Relaxed crystal structures

Y3BiO6 (R-3), relaxed in r2SCAN+rVV10:
{"group": "R-3", "cell": {"a": 9.658, "c": 11.454}, "sites": [["Y", "18f", 0.0385, 0.2647, 0.2102], ["Bi", "3a", 0, 0, 0], ["Bi", "3b", 0, 0, 0.5], ["O", "18f", 0.0224, 0.2251, 0.4016], ["O", "18f", 0.028, 0.1892, 0.8621]]}

SbB3O6 (P63), relaxed in r2SCAN+rVV10:
{"group": "P6_3", "cell": {"a": 7.121, "c": 7.647}, "sites": [["Sb", "2a", 0, 0, 0.401], ["B", "6c", 0.2792, 0.4512, 0.2643], ["O", "6c", 0.2279, 0.2407, 0.264], ["O", "6c", 0.3875, 0.8814, 0.2636]]}

B3AsO6 (P213), relaxed in r2SCAN+rVV10:
{"group": "P2_13", "cell": {"a": 8.75}, "sites": [["As", "4a", 0.7696, 0.7696, 0.7696], ["B", "12b", 0.8774, 0.0928, 0.0325], ["O", "12b", 0.7644, 0.1917, 0.0716], ["O", "12b", 0.1212, 0.9055, 0.9654]]}

B3AsO6 (P212121), relaxed in r2SCAN+rVV10:
{"group": "P2_12_12_1", "cell": {"a": 6.856, "b": 7.643, "c": 9.817}, "sites": [["B", "4a", 0.0088, 0.1525, 0.4134], ["B", "4a", 0.1431, 0.4026, 0.3115], ["B", "4a", 0.2242, 0.8752, 0.7602], ["As", "4a", 0.096, 0.3747, 0.9118], ["O", "4a", 0, 0.8295, 0.1096], ["O", "4a", 0.0782, 0.9709, 0.7046], ["O", "4a", 0.1216, 0.5802, 0.9995], ["O", "4a", 0.1528, 0.0499, 0.3549], ["O", "4a", 0.1854, 0.5788, 0.3197], ["O", "4a", 0.2483, 0.7017, 0.7256]]}

SbB3O6 (P212121), relaxed in r2SCAN+rVV10:
{"group": "P2_12_12_1", "cell": {"a": 7.282, "b": 7.065, "c": 9.677}, "sites": [["B", "4a", 0.0071, 0.1713, 0.4269], ["B", "4a", 0.1371, 0.4298, 0.309], ["B", "4a", 0.2368, 0.8728, 0.775], ["Sb", "4a", 0.0772, 0.3366, 0.905], ["O", "4a", -0.0041, 0.8613, 0.1036], ["O", "4a", 0.0864, 0.9687, 0.7327], ["O", "4a", 0.1148, 0.5949, 0.9848], ["O", "4a", 0.1447, 0.0548, 0.3727], ["O", "4a", 0.1872, 0.6158, 0.3102], ["O", "4a", 0.2719, 0.6945, 0.7213]]}

B3AsO6 (Cc), relaxed in r2SCAN+rVV10:
{"group": "Cc", "cell": {"a": 13.957, "b": 4.86, "c": 9.756, "beta": 135.56}, "sites": [["As", "4a", 0.3058, 0.1012, 0.1423], ["B", "4a", 0.948, 0.0587, 0.9754], ["B", "4a", 0.1432, 0.7803, 0.1195], ["B", "4a", 1.0071, 0.6674, 0.1723], ["O", "4a", 0.8632, 0.2749, 0.8642], ["O", "4a", 0.0556, -0.0047, 0.9996], ["O", "4a", 0.9346, 0.9087, 1.0803], ["O", "4a", 0.1128, 0.6007, 0.193], ["O", "4a", 0.2653, 0.7682, 0.1755], ["O", "4a", 0.9704, 0.4999, 0.2413]]}

B3AsO6 (P212121), relaxed in PBEsol:
{"group": "P2_12_12_1", "cell": {"a": 6.033, "b": 9.505, "c": 10.458}, "sites": [["B", "4a", 0.1156, 0.0935, 0.3683], ["B", "4a", 0.1743, 0.3332, 0.4293], ["B", "4a", 0.2572, 0.7397, 0.7139], ["As", "4a", 0.1522, 0.4129, 0.9863], ["O", "4a", -0.1002, 0.6996, 0.0409], ["O", "4a", 0.3081, 0.8766, 0.7467], ["O", "4a", 0.3301, 0.5639, 1.0202], ["O", "4a", 0.0534, -0.0409, 0.3955], ["O", "4a", 0.2481, 0.3629, 0.3067], ["O", "4a", 0.2106, 0.7113, 0.5881]]}

B3AsO6 (P212121), relaxed in r2SCAN+rVV10:
{"group": "P2_12_12_1", "cell": {"a": 5.348, "b": 9.549, "c": 10.133}, "sites": [["B", "4a", 0.1279, 0.0891, 0.3786], ["B", "4a", 0.1513, 0.3325, 0.435], ["B", "4a", 0.2473, 0.743, 0.717], ["As", "4a", 0.1819, 0.4096, 0.9786], ["O", "4a", -0.0929, 0.6968, 0.0311], ["O", "4a", 0.2877, 0.8802, 0.7532], ["O", "4a", 0.3738, 0.5612, 1.0237], ["O", "4a", 0.0681, -0.0445, 0.4109], ["O", "4a", 0.2305, 0.3617, 0.3084], ["O", "4a", 0.1842, 0.7148, 0.5891]]}

SbB3O6 (P212121), relaxed in r2SCAN+rVV10:
{"group": "P2_12_12_1", "cell": {"a": 5.366, "b": 9.834, "c": 9.986}, "sites": [["B", "4a", 0.1359, 0.0867, 0.3874], ["B", "4a", 0.1403, 0.3258, 0.4404], ["B", "4a", 0.25, 0.7496, 0.7194], ["Sb", "4a", 0.1925, 0.4064, 0.9563], ["O", "4a", -0.0966, 0.6929, 0.0228], ["O", "4a", 0.2845, 0.8829, 0.7584], ["O", "4a", 0.3861, 0.5686, 1.0258], ["O", "4a", 0.0813, -0.0424, 0.422], ["O", "4a", 0.2123, 0.3533, 0.3094], ["O", "4a", 0.176, 0.7239, 0.5916]]}

CsTi3O6 (Immm), relaxed in r2SCAN+rVV10:
{"group": "Immm", "cell": {"a": 3.855, "b": 16.833, "c": 8.943}, "sites": [["Cs", "4i", 0, 0, 0.2848], ["Ti", "4h", 0, 0.3136, 0.5], ["Ti", "8l", 0, 0.3093, 0.165], ["O", "4g", 0, 0.2197, 0], ["O", "8l", 0, 0.2208, 0.3341], ["O", "4g", 0, 0.3783, 0], ["O", "8l", 0, 0.3775, 0.3307]]}

B3AsO6 (C2), relaxed in r2SCAN+rVV10:
{"group": "C2", "cell": {"a": 7.05, "b": 4.908, "c": 6.246, "beta": 105.71}, "sites": [["B", "2a", 0, 0, 0], ["B", "4c", 0.2451, 0.8456, 0.7968], ["As", "2b", 0, 0.2333, 0.5], ["O", "4c", 0.0901, 0.1843, 0.1935], ["O", "4c", 0.1494, 0.8297, 0.9542], ["O", "4c", 0.1918, 0.9983, 0.606]]}
